Relaxed structures: Cr(110) on HfO2(001) (tetragonal zirconia structure)

The metal film is strained to fit the substrate, and the learned potential PET-MAD placed it. DFT then relaxed the substrate's upper half and the film's two nearest planes, with the rest of the film rigid.

The substrate's slab alone (24 Hf and 48 O atoms), relaxed in r2SCAN+rVV10:
72
Lattice="3.5686 3.5686 0 -10.7058 10.7058 0 0 0 28.3024" pbc="T T F"
O -1.844 3.571 5.5
O 1.724 3.571 5.5
O -5.413 7.14 5.5
O -1.844 7.14 5.5
O -8.982 10.708 5.5
O -5.413 10.708 5.5
Hf -0.062 3.571 6.439
Hf 3.506 3.571 6.439
Hf -3.631 7.139 6.439
Hf -0.062 7.139 6.439
Hf -7.2 10.708 6.439
Hf -3.631 10.708 6.439
O -0.059 1.786 7.373
O -3.628 5.355 7.373
O -0.059 5.355 7.373
O -7.197 8.924 7.373
O -3.628 8.924 7.373
O -7.197 12.492 7.373
O -1.828 3.57 8.092
O 1.741 3.57 8.092
O -5.396 7.139 8.092
O -1.828 7.139 8.092
O -8.965 10.707 8.092
O -5.396 10.707 8.092
Hf -1.78 1.786 9.068
Hf 1.788 1.786 9.068
Hf -5.349 5.355 9.068
Hf -1.78 5.355 9.068
Hf -8.918 8.923 9.068
Hf -5.349 8.923 9.068
O 0 1.784 10.091
O -3.569 5.353 10.091
O 0 5.353 10.091
O -7.137 8.921 10.091
O -3.569 8.921 10.091
O -7.137 12.49 10.091
O -1.788 3.571 10.713
O 1.776 3.561 10.718
O -5.361 7.13 10.718
O -1.791 7.13 10.714
O -8.928 10.699 10.714
O -5.356 10.709 10.713
Hf 0 3.558 11.709
Hf -3.568 7.12 11.703
Hf 0.003 7.127 11.693
Hf -7.134 10.695 11.693
Hf -3.569 10.695 11.709
Hf -7.137 14.258 11.703
O -0.134 1.768 12.657
O -3.704 5.335 12.663
O -0.087 5.352 12.663
O -7.224 8.921 12.663
O -3.702 8.905 12.657
O -7.273 12.472 12.663
O 1.655 3.55 13.418
O -1.879 3.572 13.407
O -5.482 7.118 13.418
O -1.922 7.118 13.408
O -9.059 10.687 13.408
O -5.448 10.709 13.407
Hf 1.728 1.766 14.336
Hf -1.842 5.344 14.345
Hf 1.726 5.346 14.324
Hf -5.412 8.914 14.324
Hf -1.84 8.903 14.336
Hf -5.411 12.481 14.345
O -0.07 1.774 15.261
O -3.639 5.329 15.275
O -0.067 5.361 15.268
O -7.204 8.929 15.268
O -3.638 8.911 15.261
O -7.207 12.466 15.275

The substrate's slab alone (24 Hf and 48 O atoms), relaxed in r2SCAN+rVV10:
72
Lattice="3.5686 3.5686 0 -10.7058 10.7058 0 0 0 28.3024" pbc="T T F"
O -1.844 3.571 5.5
O 1.724 3.571 5.5
O -5.413 7.14 5.5
O -1.844 7.14 5.5
O -8.982 10.708 5.5
O -5.413 10.708 5.5
Hf -0.062 3.571 6.439
Hf 3.506 3.571 6.439
Hf -3.631 7.139 6.439
Hf -0.062 7.139 6.439
Hf -7.2 10.708 6.439
Hf -3.631 10.708 6.439
O -0.059 1.786 7.373
O -3.628 5.355 7.373
O -0.059 5.355 7.373
O -7.197 8.924 7.373
O -3.628 8.924 7.373
O -7.197 12.492 7.373
O -1.828 3.57 8.092
O 1.741 3.57 8.092
O -5.396 7.139 8.092
O -1.828 7.139 8.092
O -8.965 10.707 8.092
O -5.396 10.707 8.092
Hf -1.78 1.786 9.068
Hf 1.788 1.786 9.068
Hf -5.349 5.355 9.068
Hf -1.78 5.355 9.068
Hf -8.918 8.923 9.068
Hf -5.349 8.923 9.068
O 0 1.784 10.091
O -3.569 5.353 10.091
O 0 5.353 10.091
O -7.137 8.921 10.091
O -3.569 8.921 10.091
O -7.137 12.49 10.091
O -1.785 3.568 10.707
O 1.784 3.568 10.707
O -5.354 7.136 10.707
O -1.785 7.136 10.707
O -8.922 10.705 10.707
O -5.354 10.705 10.707
Hf 0.002 3.564 11.695
Hf -3.566 7.133 11.695
Hf 0.002 7.133 11.695
Hf -7.135 10.701 11.695
Hf -3.566 10.701 11.695
Hf -7.135 14.27 11.695
O -0.025 1.78 12.658
O -3.594 5.348 12.658
O -0.025 5.348 12.658
O -7.162 8.917 12.658
O -3.594 8.917 12.658
O -7.162 12.486 12.658
O -1.825 3.564 13.403
O 1.744 3.564 13.403
O -5.393 7.132 13.403
O -1.825 7.132 13.403
O -8.962 10.701 13.403
O -5.393 10.701 13.403
Hf 1.733 1.779 14.329
Hf -1.835 5.348 14.329
Hf 1.733 5.348 14.329
Hf -5.404 8.917 14.329
Hf -1.835 8.917 14.329
Hf -5.404 12.485 14.329
O -0.048 1.779 15.264
O -3.617 5.348 15.264
O -0.048 5.348 15.264
O -7.185 8.917 15.264
O -3.616 8.917 15.264
O -7.185 12.485 15.264

The strained film alone (48 Cr atoms), relaxed in r2SCAN+rVV10:
48
Lattice="3.5686 3.5686 0 -10.7058 10.7058 0 0 0 28.3024" pbc="T T F"
Cr 0.708 2.621 17.502
Cr -2.266 3.216 17.502
Cr 2.493 4.405 17.502
Cr -0.481 5 17.502
Cr -3.455 5.595 17.502
Cr -1.671 7.379 17.502
Cr -4.645 7.974 17.502
Cr -7.619 8.569 17.502
Cr -2.86 9.758 17.502
Cr -5.834 10.353 17.502
Cr -8.808 10.948 17.502
Cr -7.024 12.732 17.502
Cr 0.41 0.539 19.576
Cr 2.195 2.324 19.576
Cr -0.779 2.918 19.576
Cr 1.005 4.703 19.576
Cr -1.969 5.297 19.576
Cr -4.942 5.892 19.576
Cr -0.184 7.082 19.576
Cr -3.158 7.676 19.576
Cr -6.132 8.271 19.576
Cr -4.348 10.056 19.576
Cr -7.321 10.65 19.576
Cr -5.537 12.435 19.576
Cr 0.708 2.621 21.656
Cr -2.266 3.216 21.656
Cr 2.492 4.405 21.656
Cr -0.482 5 21.656
Cr -3.456 5.595 21.656
Cr -1.671 7.379 21.656
Cr -4.645 7.974 21.656
Cr -7.619 8.569 21.656
Cr -2.861 9.758 21.656
Cr -5.835 10.353 21.656
Cr -8.809 10.948 21.656
Cr -7.024 12.732 21.656
Cr 0.41 0.539 23.739
Cr 2.195 2.323 23.739
Cr -0.779 2.918 23.739
Cr 1.005 4.703 23.739
Cr -1.969 5.297 23.739
Cr -4.943 5.892 23.739
Cr -0.184 7.082 23.739
Cr -3.158 7.676 23.739
Cr -6.132 8.271 23.739
Cr -4.348 10.056 23.739
Cr -7.322 10.65 23.739
Cr -5.537 12.435 23.739
